Relaxed point defects in B3AsP2 (P3m1)

Each is one defect in a periodic cell, named by the atoms that it adds and removes. Nearby atoms may have rearranged, and its site needn't be the most stable one. Unless it was free, the lattice is the bulk crystal's, which may come from another functional.

B in place of one As atom (As37B115P76, charge -2), relaxed in r2SCAN:
228
Lattice="11.3767 8.445 0 -1.6252 14.075 0 3.2505 0 16.1731" pbc="T T T"
B 1.619 4.686 0.019
B 4.872 4.691 0.009
B 0 7.505 0.011
B 3.248 7.507 0.011
B 6.502 7.509 0.011
B 9.755 7.515 0.018
B 1.624 10.326 0.01
B 4.877 10.322 0.01
B 8.134 10.321 0.019
B -0.004 13.146 0.018
B 3.247 13.139 0.011
B 6.504 13.135 0.01
B 9.756 13.13 0.019
B 8.128 15.95 0.011
B 1.616 15.952 0.019
B 4.874 15.952 0.011
B 6.502 18.769 0.01
B 9.752 18.771 0.009
B -0.002 1.877 0.225
As 1.583 4.638 2.11
As 4.87 4.693 2.104
As 0 7.499 2.106
As 3.24 7.499 2.106
As 6.508 7.51 2.106
As 9.778 7.573 2.109
As 1.621 10.338 2.105
As 4.89 10.318 2.105
As 8.194 10.312 2.11
B 11.376 10.322 2.108
As 3.243 13.143 2.106
As 6.504 13.132 2.104
As 9.792 13.082 2.11
As -0.027 13.201 2.109
As 1.556 15.943 2.11
As 8.134 15.938 2.107
As 4.862 15.954 2.105
As 6.511 18.778 2.105
As 9.753 18.774 2.103
B 1.42 1.055 2.737
B 9.958 9.502 2.737
B 11.376 11.964 2.737
B 3.246 3.75 2.819
B 1.616 6.535 2.823
B 4.877 6.571 2.828
B 8.151 6.59 2.823
B 0.001 9.38 2.825
B 3.251 9.385 2.826
B 6.534 9.39 2.823
B 1.602 12.224 2.823
B 4.872 12.199 2.826
B 8.131 12.194 2.819
B 3.219 15.024 2.823
B 6.494 15.011 2.826
B 9.761 14.979 2.823
B 4.879 17.836 2.826
B 8.133 17.82 2.826
B 9.751 20.65 2.819
As 1.594 0.957 4.849
As 9.784 9.401 4.849
As 11.378 12.161 4.849
As 3.246 3.749 4.894
As 1.621 6.554 4.898
As 4.875 6.567 4.902
As 8.136 6.578 4.898
As 0.001 9.381 4.9
As 3.251 9.382 4.901
As 6.515 9.386 4.897
As 1.616 12.208 4.897
As 4.875 12.198 4.9
As 8.135 12.194 4.893
As 3.237 15.017 4.899
As 6.498 15.011 4.901
As 9.755 14.998 4.898
As 4.877 17.829 4.901
As 8.131 17.826 4.9
As 9.753 20.649 4.893
B 3.229 1.871 5.636
B 1.61 4.677 5.634
B 4.871 4.689 5.642
B 3.244 7.504 5.641
B 6.502 7.509 5.642
B 9.757 7.528 5.633
B 1.624 10.328 5.641
B 4.88 10.32 5.641
B 8.147 10.316 5.634
B 3.248 13.139 5.642
B 6.505 13.133 5.641
B 9.768 13.122 5.634
B -0.006 13.159 5.634
B 8.129 15.948 5.641
B 11.376 15.949 5.642
B 4.871 15.951 5.641
B 6.504 18.772 5.64
B 9.753 18.772 5.641
B 11.376 10.323 5.669
P 3.243 1.876 7.604
P 1.62 4.688 7.602
P 4.873 4.692 7.607
P 3.248 7.506 7.607
P 6.503 7.509 7.607
P 9.754 7.516 7.601
P 1.624 10.326 7.607
P 4.878 10.323 7.607
P 8.134 10.321 7.601
P 11.377 10.323 7.615
P 3.249 13.14 7.607
P 6.503 13.137 7.606
P 9.757 13.133 7.602
P 4.872 15.953 7.608
P 8.127 15.951 7.607
P 11.376 15.952 7.607
P 6.503 18.771 7.607
P 9.752 18.771 7.606
P 11.375 21.592 7.601
B 1.623 0.941 8.276
B 3.247 3.752 8.268
B 6.501 3.755 8.267
B 1.624 6.564 8.268
B 4.877 6.568 8.268
B 8.131 6.572 8.267
B 3.251 9.384 8.266
B 6.506 9.385 8.267
B 9.755 9.386 8.275
B 1.623 12.203 8.267
B 4.876 12.2 8.268
B 8.13 12.197 8.265
B 11.378 12.196 8.275
B 3.247 15.016 8.269
B 6.5 15.013 8.268
B 9.752 15.01 8.267
B 8.128 17.829 8.267
B 11.377 17.829 8.267
B 9.753 20.649 8.266
P 3.249 3.75 10.254
P 6.5 3.753 10.253
P 1.626 6.565 10.254
P 4.877 6.567 10.253
P 8.129 6.569 10.252
P 3.251 9.383 10.252
P 6.503 9.383 10.253
P 9.754 9.384 10.256
P 13.004 9.385 10.258
P 1.625 12.201 10.254
P 4.875 12.199 10.253
P 8.128 12.197 10.251
P 11.378 12.197 10.256
P 3.248 15.015 10.256
P 6.5 15.013 10.254
P 9.752 15.012 10.253
P 8.127 17.828 10.252
P 11.377 17.828 10.252
P 9.753 20.646 10.252
B 3.249 1.878 10.922
B 4.873 4.69 10.917
B 8.125 4.693 10.912
B 3.25 7.507 10.913
B 6.501 7.507 10.913
B 9.752 7.508 10.915
B 1.625 10.323 10.912
B 4.876 10.322 10.913
B 8.127 10.322 10.915
B 11.378 10.322 10.922
B 3.249 13.139 10.917
B 6.501 13.137 10.913
B 9.752 13.136 10.914
B 13.002 13.135 10.919
B 4.873 15.952 10.917
B 8.125 15.952 10.913
B 11.376 15.952 10.914
B 9.751 18.769 10.912
B 11.377 21.585 10.918
P 3.25 1.878 12.91
P 4.87 4.688 12.905
P 8.124 4.693 12.898
P 3.251 7.505 12.9
P 6.5 7.507 12.9
P 9.754 7.509 12.9
P 1.626 10.324 12.898
P 4.875 10.325 12.899
P 8.128 10.323 12.9
P 11.384 10.321 12.908
P 3.248 13.145 12.906
P 6.499 13.139 12.899
P 9.752 13.137 12.898
P 13.007 13.133 12.906
P 4.868 15.951 12.906
P 8.124 15.953 12.9
P 11.378 15.95 12.9
P 9.753 18.77 12.899
P 11.378 21.59 12.906
B 3.251 3.746 13.584
B 6.501 3.754 13.559
B 4.876 6.565 13.56
B 8.128 6.569 13.557
B 11.38 6.57 13.561
B 3.251 9.382 13.556
B 6.502 9.384 13.557
B 9.755 9.385 13.561
B 13.01 9.387 13.584
B 1.625 12.198 13.559
B 4.874 12.201 13.56
B 8.126 12.2 13.557
B 11.377 12.199 13.56
B 3.244 15.018 13.584
B 6.498 15.015 13.56
B 9.751 15.013 13.557
B 13.004 15.01 13.561
B 8.127 17.83 13.556
B 11.378 17.827 13.556
P 6.494 3.75 15.546
P 4.876 6.559 15.549
P 8.126 6.568 15.545
P 11.384 6.573 15.549
P 3.25 9.382 15.544
P 6.501 9.384 15.546
P 9.759 9.387 15.549
P 4.868 12.205 15.548
P 8.126 12.2 15.545
P 11.384 12.194 15.547
P 6.494 15.019 15.549
P 9.752 15.012 15.545
P 13.004 15.003 15.549
P 8.126 17.83 15.545
P 11.379 17.827 15.545
P 13.003 20.651 15.546
P 3.251 3.714 15.584
P 13.035 9.402 15.584
P 3.218 15.033 15.584

B in place of one P atom (As38B115P75, charge -2), relaxed in r2SCAN:
228
Lattice="11.3767 8.445 0 -1.6252 14.075 0 3.2505 0 16.1731" pbc="T T T"
B 1.608 4.678 0
B 4.874 4.692 0.004
B -0.003 7.508 0.004
B 3.249 7.505 0.004
B 1.624 10.323 0.004
B 4.894 10.311 0.001
B -0.009 13.143 -0.001
B 3.251 13.133 0.005
B 6.517 13.123 0.001
B 1.606 15.944 0.001
B 4.875 15.951 0.005
B 8.127 15.953 0.004
B 6.503 18.787 0
B 9.747 18.789 0
As 1.616 4.684 2.098
As 4.876 4.692 2.1
As -0.003 7.507 2.101
As 3.25 7.506 2.101
As 6.508 7.51 2.096
As 9.749 7.532 2.061
As 1.624 10.322 2.1
As 4.885 10.317 2.098
As 8.147 10.309 2.059
As 11.354 10.309 2.06
As -0.008 13.142 2.096
As 3.249 13.134 2.101
As 6.509 13.129 2.098
As 9.751 13.127 2.095
As 1.614 15.949 2.099
As 4.875 15.95 2.101
As 8.127 15.951 2.101
As 6.503 18.776 2.097
As 9.748 18.78 2.098
B 1.607 0.944 2.826
B 3.249 3.752 2.827
B 1.624 6.563 2.827
B 4.881 6.57 2.827
B 8.139 6.578 2.825
B -0.005 9.385 2.827
B 3.253 9.384 2.827
B 6.518 9.387 2.825
B 9.75 9.382 2.846
B 1.619 12.2 2.827
B 4.878 12.195 2.826
B 8.13 12.179 2.824
B 11.373 12.179 2.825
B 3.246 15.013 2.827
B 6.502 15.007 2.828
B 9.751 15.005 2.828
B 4.879 17.828 2.828
B 8.127 17.829 2.826
B 9.737 20.656 2.825
As 1.619 0.938 4.9
As 3.25 3.75 4.902
As 1.624 6.564 4.902
As 4.878 6.566 4.902
As 8.129 6.57 4.898
As -0.002 9.383 4.902
As 3.252 9.381 4.902
As 6.505 9.384 4.898
As 9.75 9.383 4.905
As 1.622 12.197 4.902
As 4.876 12.195 4.901
As 8.129 12.192 4.898
As 11.377 12.192 4.898
As 3.247 15.011 4.903
As 6.5 15.009 4.903
As 9.75 15.01 4.902
As 4.878 17.827 4.903
As 8.128 17.829 4.9
As 9.747 20.645 4.899
B 3.246 1.875 5.649
B 1.623 4.689 5.648
B 4.876 4.69 5.647
B 3.25 7.504 5.647
B 6.502 7.508 5.647
B 1.625 10.321 5.647
B 4.877 10.32 5.648
B -0.004 13.137 5.648
B 3.249 13.134 5.646
B 6.503 13.133 5.647
B 9.752 13.134 5.647
B 4.873 15.95 5.647
B 8.125 15.952 5.647
B 11.375 15.952 5.646
B 6.502 18.769 5.648
B 9.751 18.77 5.648
B 9.75 7.509 5.653
B 8.126 10.321 5.654
B 11.373 10.321 5.655
P 3.247 1.876 7.614
P 1.625 4.69 7.613
P 4.875 4.691 7.613
P 3.25 7.507 7.612
P 6.502 7.508 7.611
P 9.752 7.509 7.614
P 1.625 10.323 7.613
P 4.876 10.322 7.613
P 8.127 10.322 7.615
P 11.376 10.321 7.616
P 3.249 13.137 7.612
P 6.501 13.137 7.612
P 9.753 13.135 7.612
P 4.874 15.951 7.612
P 8.125 15.953 7.612
P 11.376 15.952 7.612
P 6.501 18.768 7.613
P 9.751 18.769 7.613
P 11.375 21.584 7.613
B 1.624 0.938 8.279
B 3.25 3.752 8.275
B 6.501 3.753 8.273
B 1.625 6.567 8.272
B 4.877 6.568 8.272
B 8.127 6.569 8.273
B 3.25 9.383 8.273
B 6.502 9.383 8.274
B 9.752 9.383 8.279
B 1.624 12.199 8.274
B 4.876 12.198 8.272
B 8.127 12.198 8.274
B 11.377 12.197 8.276
B 3.249 15.012 8.274
B 6.501 15.013 8.272
B 9.752 15.012 8.272
B 8.127 17.829 8.273
B 11.377 17.828 8.273
B 9.751 20.644 8.276
P 3.249 3.747 10.26
P 6.5 3.752 10.257
P 1.625 6.564 10.256
P 4.876 6.566 10.256
P 8.128 6.568 10.256
P 3.249 9.383 10.257
P 6.502 9.383 10.258
P 9.756 9.384 10.262
P 13.002 9.382 10.263
P 1.621 12.201 10.259
P 4.874 12.198 10.256
P 8.127 12.196 10.257
P 11.377 12.191 10.26
P 3.245 15.014 10.26
P 6.5 15.012 10.257
P 9.752 15.01 10.256
P 8.127 17.828 10.257
P 11.377 17.829 10.257
P 9.756 20.646 10.26
B 3.247 1.875 10.931
B 4.873 4.69 10.917
B 8.125 4.692 10.914
B 3.249 7.506 10.914
B 6.501 7.506 10.914
B 9.752 7.507 10.917
B 1.624 10.324 10.917
B 4.875 10.322 10.914
B 8.127 10.321 10.918
B 11.378 10.32 10.932
B 3.249 13.137 10.916
B 6.501 13.135 10.914
B 9.752 13.135 10.917
B 13.001 13.135 10.917
B 4.873 15.951 10.916
B 8.126 15.951 10.914
B 11.376 15.952 10.914
B 9.751 18.769 10.917
B 11.376 21.584 10.932
P 3.221 1.861 12.922
P 4.869 4.687 12.903
P 8.126 4.692 12.899
P 3.248 7.507 12.899
P 6.5 7.507 12.899
P 9.758 7.51 12.901
P 1.623 10.332 12.902
P 4.874 10.324 12.899
P 8.134 10.317 12.903
P 11.406 10.304 12.923
P 3.243 13.142 12.901
P 6.501 13.136 12.899
P 9.758 13.131 12.902
P 13.001 13.129 12.901
P 4.868 15.949 12.902
P 8.126 15.952 12.899
P 11.377 15.952 12.899
P 9.752 18.776 12.902
P 11.377 21.617 12.922
B 3.247 3.744 13.559
B 6.5 3.752 13.554
B 4.875 6.566 13.554
B 8.13 6.57 13.553
B 11.384 6.575 13.56
B 3.248 9.384 13.554
B 6.502 9.384 13.554
B 9.761 9.384 13.561
B 1.619 12.206 13.56
B 4.872 12.201 13.553
B 8.128 12.196 13.554
B 11.38 12.187 13.559
B 3.241 15.016 13.56
B 6.499 15.013 13.554
B 9.752 15.009 13.554
B 13.002 15.008 13.553
B 8.128 17.829 13.554
B 11.376 17.829 13.554
B 13.004 9.383 13.691
P 3.234 3.708 15.546
P 6.496 3.749 15.542
P 4.873 6.56 15.542
P 8.131 6.571 15.541
P 11.408 6.602 15.546
P 3.244 9.388 15.542
P 6.506 9.384 15.542
P 9.798 9.39 15.547
B 13.003 9.383 15.53
P 4.87 12.202 15.541
P 8.132 12.192 15.542
P 11.392 12.153 15.545
P 3.204 15.023 15.546
P 6.495 15.013 15.542
P 9.754 15.005 15.542
P 13.002 15.005 15.541
P 8.13 17.831 15.542
P 11.377 17.833 15.542
P 12.972 20.679 15.546
B 3.113 1.799 16.12
B 13.002 7.66 16.122
B 11.51 10.244 16.121
B 9.759 7.51 16.171
B 13 13.127 16.171
